Relaxed structures from a DFT study of these cases:
- interstitial O in Pd2Si (P-62m)
- a neutral Pd vacancy in Pd2Si (P-62m); the lowest of the inequivalent Pd sites
- O trapped at a vacancy of Pd in Pd2Si (P-62m); the lowest of the inequivalent Pd sites
- a neutral Si vacancy in Pd2Si (P-62m); the lowest of the inequivalent Si sites
- O trapped at a vacancy of Si in Pd2Si (P-62m); the lowest of the inequivalent Si sites
- O migration by the interstitial mechanism in Pd2Si (P-62m)

They can include metastable forms, forms that only their symmetry keeps from distorting, and reference structures, such as a clean host or a free molecule. Many lattices were held, and may come from another functional. Learned potentials proposed many of the starting structures, and made any amorphous part.

A supercell (1 O, 72 Pd and 36 Si atoms), relaxed in r2SCAN:
109
Lattice="0 -11.2138 0 -9.7114 -5.6069 0 0 0 -14.034" pbc="T T T"
Pd -8.166 -11.174 -14.001
Si -6.484 -7.507 -13.976
Pd -8.92 -7.112 -14.006
Pd -4.912 -5.651 -13.953
Pd -2.357 -4.162 -13.993
Pd -8.898 -15.375 -13.945
Pd -5.602 -12.616 -13.931
Si -0.008 -7.476 -13.941
Si -3.22 -1.863 -13.948
Si -6.483 -3.777 -13.438
Pd -7.815 -13.351 -12.277
Si -0.078 -11.238 -12.268
Si -6.451 -11.134 -12.265
Pd -3.894 -11.066 -12.255
Pd -7.691 -8.961 -12.264
Pd -1.397 -9.045 -12.259
Pd -4.41 -7.915 -12.259
Pd -7.188 -5.773 -12.291
Si -3.196 -5.67 -12.271
Pd -0.682 -5.675 -12.269
Pd -4.41 -3.369 -12.276
Pd -1.346 -2.179 -12.26
Pd -8.836 -15.344 -10.573
Pd -5.622 -12.702 -10.563
Pd -4.962 -5.597 -10.56
Pd -8.185 -11.185 -10.527
Pd -1.717 -11.208 -10.473
Pd -5.617 -9.729 -10.471
Si -3.239 -9.345 -10.453
Si -6.484 -7.482 -10.481
Si -0.005 -7.476 -10.503
Pd -8.897 -7.107 -10.515
Pd -2.383 -7.098 -10.482
Pd -2.357 -4.153 -10.526
Si -0.004 -3.744 -10.506
Si -3.231 -1.868 -10.496
Si -6.469 -14.946 -10.331
Si -9.693 -16.8 -8.776
Pd -7.795 -13.402 -8.796
Pd -3.942 -11.261 -8.763
Si -6.477 -11.244 -8.775
Pd -7.739 -8.996 -8.776
Pd -1.214 -8.99 -8.766
Pd -4.545 -7.776 -8.771
Pd -7.166 -5.65 -8.792
Si -3.254 -5.598 -8.777
Pd -0.684 -5.636 -8.772
Pd -4.455 -3.361 -8.795
Pd -1.315 -2.203 -8.773
Si -6.479 -7.473 -7.06
Pd -8.898 -7.104 -7.058
Si -0.003 -3.741 -7.068
Pd -8.818 -15.355 -7.01
Pd -5.651 -12.721 -7.009
Pd -8.182 -11.178 -7.048
Pd -1.725 -11.188 -7.037
Pd -5.596 -9.73 -7.045
Si -3.241 -9.345 -7.043
Si -0.004 -7.478 -7.04
Pd -2.405 -7.119 -7.03
Pd -4.957 -5.565 -7.028
Pd -2.355 -4.155 -7.045
Si -3.241 -1.872 -7.04
Si -6.477 -14.952 -6.728
Pd -7.887 -13.348 -5.32
Si -6.466 -11.197 -5.291
Pd -3.944 -11.215 -5.259
Si -0.004 -11.21 -5.288
Pd -7.689 -8.963 -5.319
Pd -4.56 -7.768 -5.253
Pd -7.151 -5.775 -5.325
Pd -0.691 -5.676 -5.317
Si -3.254 -5.625 -5.285
Pd -4.394 -3.334 -5.323
Pd -1.322 -2.178 -5.318
Pd -1.236 -9.007 -5.25
Si -3.223 -13.046 -3.664
Pd -8.181 -11.145 -3.608
Si -6.462 -7.5 -3.604
Si -0.048 -7.476 -3.647
Pd -8.915 -7.113 -3.597
Pd -2.333 -4.164 -3.616
Si -0.004 -3.735 -3.586
Pd -8.724 -15.373 -3.522
Pd -5.706 -12.79 -3.55
Pd -1.709 -11.201 -3.504
Pd -5.61 -9.737 -3.496
Si -3.239 -9.344 -3.455
Pd -2.403 -7.095 -3.497
Pd -4.993 -5.475 -3.502
Si -6.477 -14.949 -2.76
Pd -8.232 -13.211 -1.852
Pd -4.082 -3.095 -1.852
Si -6.525 -11.255 -1.781
Pd -3.961 -11.279 -1.786
Pd -7.825 -9.034 -1.785
Pd -1.202 -9.009 -1.775
Pd -4.556 -7.748 -1.777
Pd -7.14 -6.063 -1.815
Si -9.667 -5.628 -1.771
Si -3.239 -5.538 -1.77
Pd -0.674 -5.494 -1.785
Pd -1.217 -2.262 -1.787
O -6.41 -14.758 -1.067
Pd -1.732 -11.222 -0.055
Pd -5.617 -9.716 -0.065
Si -3.237 -9.34 -0.137
Pd -2.361 -7.099 -0.063
Si -0.004 -3.748 -0.008

A supercell (1 O, 72 Pd and 36 Si atoms), relaxed in r2SCAN:
109
Lattice="0 -11.2138 0 -9.7114 -5.6069 0 0 0 -14.034" pbc="T T T"
Pd -8.15 -11.228 -14.029
Si -3.238 -9.347 -13.959
Pd -8.859 -7.053 -14.03
Pd -2.411 -4.15 -14.025
Si -9.697 -13.108 -13.874
Si -3.266 -13.085 -13.873
Pd -1.71 -11.184 -13.923
Pd -5.593 -9.747 -13.924
Si -6.46 -7.451 -13.879
Pd -2.411 -7.107 -13.926
Pd -7.68 -13.489 -12.257
Si -6.478 -11.269 -12.263
Pd -7.802 -9.022 -12.331
Si -9.664 -5.584 -12.262
Si -3.282 -5.582 -12.262
Pd -0.676 -5.559 -12.332
Pd -7.137 -5.511 -12.258
Pd -4.61 -3.426 -12.259
Pd -1.229 -2.247 -12.335
Pd -3.945 -11.27 -12.231
Pd -1.216 -8.994 -12.226
Pd -4.548 -7.769 -12.229
Pd -8.2 -11.219 -10.55
Pd -5.647 -9.719 -10.552
Pd -8.845 -7.099 -10.553
Pd -2.379 -4.111 -10.557
Pd -8.857 -15.345 -10.461
Si -9.706 -13.086 -10.504
Pd -5.62 -12.691 -10.46
Pd -1.711 -11.249 -10.547
Si -9.71 -9.346 -10.526
Si -3.236 -9.346 -10.544
Si -6.475 -7.468 -10.512
Pd -2.357 -7.074 -10.541
Pd -4.944 -5.606 -10.459
Si -3.244 -1.872 -10.514
Si -6.472 -14.949 -10.426
Pd -7.784 -13.38 -8.771
Si -6.495 -11.162 -8.77
Pd -3.92 -11.106 -8.77
Pd -7.761 -9.002 -8.771
Pd -1.346 -9.047 -8.77
Pd -4.454 -7.861 -8.77
Pd -7.181 -5.659 -8.771
Si -3.184 -5.606 -8.77
Pd -0.682 -5.57 -8.771
Pd -4.448 -3.384 -8.771
Pd -1.252 -2.235 -8.771
Si -0.032 -0.046 -8.77
Pd -8.855 -15.344 -7.079
Si -6.472 -14.949 -7.115
Pd -5.62 -12.693 -7.08
Pd -4.945 -5.604 -7.081
Si -9.706 -13.085 -7.035
Pd -8.199 -11.219 -6.992
Pd -1.711 -11.249 -6.995
Pd -5.648 -9.719 -6.989
Si -3.236 -9.346 -6.998
Si -6.476 -7.468 -7.026
Pd -8.846 -7.099 -6.989
Pd -2.357 -7.074 -7
Pd -2.379 -4.111 -6.985
Si 0.001 -3.739 -7.006
Si -3.243 -1.873 -7.024
Pd -7.684 -13.485 -5.282
Si -6.48 -11.267 -5.279
Pd -3.946 -11.271 -5.312
Pd -1.215 -8.994 -5.317
Pd -4.548 -7.768 -5.314
Si -9.664 -5.587 -5.279
Si -3.279 -5.58 -5.279
Pd -7.139 -5.517 -5.281
Pd -4.604 -3.425 -5.279
Pd -7.807 -9.022 -5.211
Pd -0.674 -5.557 -5.21
Pd -1.229 -2.25 -5.207
Si -9.696 -13.108 -3.673
Si -3.267 -13.086 -3.673
Si -6.461 -7.449 -3.669
Pd -1.711 -11.182 -3.622
Pd -5.591 -9.747 -3.621
Si -3.238 -9.347 -3.586
Pd -2.412 -7.108 -3.619
Pd -8.869 -15.329 -3.474
Pd -5.604 -12.69 -3.47
Pd -8.154 -11.219 -3.508
Pd -8.864 -7.06 -3.508
Pd -4.951 -5.623 -3.471
Pd -2.403 -4.151 -3.51
Si -9.71 -9.348 -3.442
Si -6.475 -3.737 -3.399
Pd -7.744 -13.405 -1.754
Si -0.107 -11.225 -1.754
Si -6.43 -11.117 -1.754
Pd -3.912 -11.036 -1.755
Pd -1.434 -9.086 -1.754
Pd -7.264 -8.658 -1.759
Pd -4.373 -7.91 -1.754
Pd -0.627 -6.212 -1.761
Si -3.175 -5.691 -1.754
Pd -7.183 -5.611 -1.754
Pd -4.497 -3.412 -1.754
Pd -1.827 -1.963 -1.76
O -0.013 -3.728 -1.724
Si -6.475 -14.951 -0.11
Pd -8.869 -15.328 -0.034
Pd -5.602 -12.691 -0.038
Si -9.71 -9.348 -0.012
Pd -4.952 -5.624 -0.037

A supercell (1 O, 71 Pd and 36 Si atoms), relaxed in r2SCAN:
108
Lattice="0 -11.2138 0 -9.7114 -5.6069 0 0 0 -14.034" pbc="T T T"
Pd -8.79 -15.402 -13.999
Si -9.634 -13.101 -13.957
Si -3.271 -12.967 -14.019
Pd -1.7 -11.079 -14.026
Si -3.18 -9.239 -14.028
Pd -4.973 -5.704 -14
Si -6.461 -3.792 -14.014
Pd -5.55 -9.743 -13.944
Si -6.51 -7.518 -13.901
Pd -0.673 -5.41 -12.418
Pd -7.716 -13.446 -12.266
Si -6.468 -11.24 -12.262
Pd -7.761 -9.019 -12.284
Pd -1.175 -8.919 -12.283
Pd -4.341 -7.862 -12.261
Pd -7.199 -5.774 -12.272
Si -3.223 -5.602 -12.292
Pd -1.448 -2.108 -12.286
Si -0.012 -0.037 -12.285
Pd -3.915 -11.29 -12.245
Pd -4.714 -3.473 -12.233
Pd -2.447 -4.089 -10.565
Si -0.058 -3.747 -10.566
Pd -8.81 -15.384 -10.534
Si -9.66 -13.106 -10.521
Si -3.256 -13.032 -10.507
Pd -5.641 -12.696 -10.469
Pd -8.214 -11.214 -10.55
Pd -1.711 -11.13 -10.517
Pd -5.609 -9.719 -10.544
Si -3.208 -9.279 -10.511
Si -6.533 -7.516 -10.518
Pd -8.941 -7.137 -10.517
Pd -2.278 -7.014 -10.525
Pd -4.961 -5.694 -10.512
Si -6.457 -3.778 -10.457
Pd -7.807 -13.401 -8.769
Si -6.504 -11.174 -8.77
Pd -3.926 -11.176 -8.772
Si -0.015 -11.216 -8.77
Pd -7.751 -9.012 -8.77
Pd -1.184 -8.942 -8.769
Pd -4.375 -7.873 -8.77
Pd -7.185 -5.715 -8.769
Si -3.218 -5.588 -8.77
Pd -0.68 -5.407 -8.77
Pd -4.566 -3.458 -8.77
Pd -1.405 -2.155 -8.771
Pd -5.64 -12.696 -7.071
Si -6.456 -3.778 -7.08
Pd -8.81 -15.384 -7.004
Si -9.659 -13.106 -7.015
Si -3.256 -13.032 -7.036
Pd -8.214 -11.212 -6.987
Pd -1.711 -11.129 -7.025
Pd -5.604 -9.72 -6.999
Si -3.205 -9.277 -7.03
Si -6.531 -7.516 -7.025
Pd -8.942 -7.137 -7.024
Pd -2.277 -7.012 -7.013
Pd -4.96 -5.693 -7.027
Pd -2.446 -4.09 -6.975
Si -0.059 -3.746 -6.966
Pd -7.715 -13.443 -5.274
Pd -3.913 -11.292 -5.296
Si -6.464 -11.238 -5.281
Pd -7.746 -9.01 -5.264
Pd -1.177 -8.919 -5.257
Pd -4.338 -7.862 -5.279
Pd -7.2 -5.78 -5.266
Pd -4.708 -3.471 -5.305
Pd -1.454 -2.107 -5.258
Si -0.013 -0.041 -5.255
Si -3.22 -5.6 -5.247
Pd -0.671 -5.4 -5.112
Si -9.632 -13.098 -3.585
Pd -5.546 -9.743 -3.596
Si -6.507 -7.517 -3.636
Pd -8.79 -15.401 -3.544
Si -3.271 -12.968 -3.521
Pd -5.625 -12.704 -3.487
Pd -8.108 -11.204 -3.494
Pd -1.701 -11.08 -3.515
Si -3.178 -9.237 -3.511
Pd -8.969 -7.228 -3.458
Pd -4.971 -5.702 -3.541
Pd -2.546 -4.037 -3.494
Si -6.461 -3.792 -3.528
Pd -2.282 -6.985 -3.436
Si -0.16 -3.824 -3.261
Pd -7.773 -13.433 -1.755
Si -6.395 -11.155 -1.754
Pd -3.912 -11.154 -1.753
Pd -1.036 -8.854 -1.754
Pd -7.346 -8.769 -1.755
Pd -4.359 -7.902 -1.753
Pd -7.176 -5.741 -1.755
Si -9.697 -5.599 -1.755
Si -3.312 -5.581 -1.752
Pd -4.745 -3.51 -1.753
Pd -1.562 -2.012 -1.754
O -0.078 -4.577 -1.731
Si -0.161 -3.816 -0.206
Pd -2.283 -6.986 -0.069
Pd -5.625 -12.704 -0.02
Pd -8.11 -11.211 -0.015
Pd -8.967 -7.22 -0.049
Pd -2.55 -4.037 -0.008

A supercell (1 O, 72 Pd and 35 Si atoms), relaxed in r2SCAN:
108
Lattice="0 -11.2138 0 -9.7114 -5.6069 0 0 0 -14.034" pbc="T T T"
Pd -8.866 -15.341 -13.995
Si -6.476 -14.951 -13.952
Pd -5.607 -12.691 -13.996
Pd -4.949 -5.618 -13.998
O -9.695 -9.32 -13.371
Pd -7.757 -13.374 -12.273
Si -6.477 -11.154 -12.284
Pd -3.908 -11.103 -12.279
Pd -1.377 -9.041 -12.278
Pd -4.429 -7.885 -12.279
Pd -7.199 -5.641 -12.263
Si -3.187 -5.634 -12.284
Pd -4.468 -3.417 -12.264
Si -0.051 -0.034 -12.28
Pd -7.348 -8.716 -12.238
Pd -0.643 -6.09 -12.242
Pd -1.72 -2.006 -12.236
Si 0 -3.741 -11.696
Pd -8.862 -15.34 -10.555
Pd -5.621 -12.688 -10.551
Pd -8.26 -11.028 -10.576
Pd -8.979 -7.248 -10.567
Pd -4.942 -5.612 -10.551
Pd -2.183 -4.156 -10.572
Si -6.474 -3.737 -10.584
Pd -1.708 -11.165 -10.453
Pd -5.584 -9.761 -10.453
Si -3.242 -9.345 -10.469
Pd -2.432 -7.106 -10.452
Si -9.696 -13.091 -10.42
Si -6.48 -7.456 -10.404
Si -3.255 -1.881 -10.413
Pd -7.794 -13.354 -8.834
Si -6.496 -11.206 -8.778
Pd -7.199 -5.662 -8.836
Si -9.709 -5.623 -8.78
Si -3.22 -5.591 -8.778
Pd -4.433 -3.397 -8.835
Pd -3.921 -11.255 -8.733
Pd -1.239 -8.978 -8.738
Pd -7.632 -8.931 -8.694
Pd -4.56 -7.796 -8.733
Pd -0.674 -5.758 -8.7
Pd -1.401 -2.143 -8.703
Si -9.705 -9.341 -7.197
Pd -5.636 -12.735 -7.052
Pd -8.82 -15.332 -7.046
Si -6.478 -14.952 -7.029
Pd -8.178 -11.199 -7.024
Pd -1.7 -11.165 -6.978
Pd -5.588 -9.766 -6.972
Si -3.243 -9.349 -6.959
Si -6.483 -7.488 -6.976
Si -0.012 -7.469 -6.98
Pd -8.878 -7.086 -7.026
Pd -2.434 -7.107 -6.979
Pd -4.971 -5.573 -7.047
Pd -2.359 -4.144 -7.025
Si -3.223 -1.87 -6.985
Pd -7.766 -13.412 -5.266
Pd -3.93 -11.313 -5.273
Si -6.489 -11.245 -5.268
Pd -7.778 -9.004 -5.264
Pd -1.193 -8.965 -5.268
Pd -4.591 -7.761 -5.272
Si -9.684 -5.605 -5.267
Pd -7.163 -5.618 -5.269
Si -3.247 -5.58 -5.268
Pd -0.674 -5.615 -5.26
Pd -4.485 -3.383 -5.269
Pd -1.277 -2.219 -5.259
Pd -1.708 -11.164 -3.555
Pd -5.581 -9.762 -3.564
Si -3.242 -9.349 -3.557
Si -6.479 -7.484 -3.562
Pd -2.435 -7.112 -3.555
Pd -8.829 -15.336 -3.499
Si -6.474 -14.949 -3.498
Pd -5.63 -12.72 -3.496
Pd -8.173 -11.208 -3.499
Si -0.008 -7.469 -3.543
Pd -8.868 -7.08 -3.504
Pd -4.965 -5.582 -3.503
Pd -2.375 -4.142 -3.501
Si -3.228 -1.87 -3.54
Si -9.707 -9.345 -3.349
Pd -7.617 -8.927 -1.857
Pd -0.686 -5.755 -1.852
Pd -1.395 -2.141 -1.853
Si -6.481 -11.214 -1.753
Pd -3.93 -11.245 -1.783
Pd -1.237 -8.987 -1.786
Pd -4.554 -7.791 -1.787
Si -9.707 -5.612 -1.756
Si -3.239 -5.599 -1.753
Pd -7.74 -13.416 -1.715
Pd -7.171 -5.602 -1.722
Pd -4.508 -3.409 -1.723
Si -9.688 -13.078 -0.119
Pd -1.707 -11.187 -0.059
Pd -5.601 -9.749 -0.058
Si -3.239 -9.346 -0.055
Si -6.498 -7.457 -0.123
Pd -2.41 -7.1 -0.062
Si -3.239 -1.893 -0.124
Pd -8.198 -11.111 -0.038
Pd -8.94 -7.147 -0.037
Pd -2.291 -4.168 -0.033
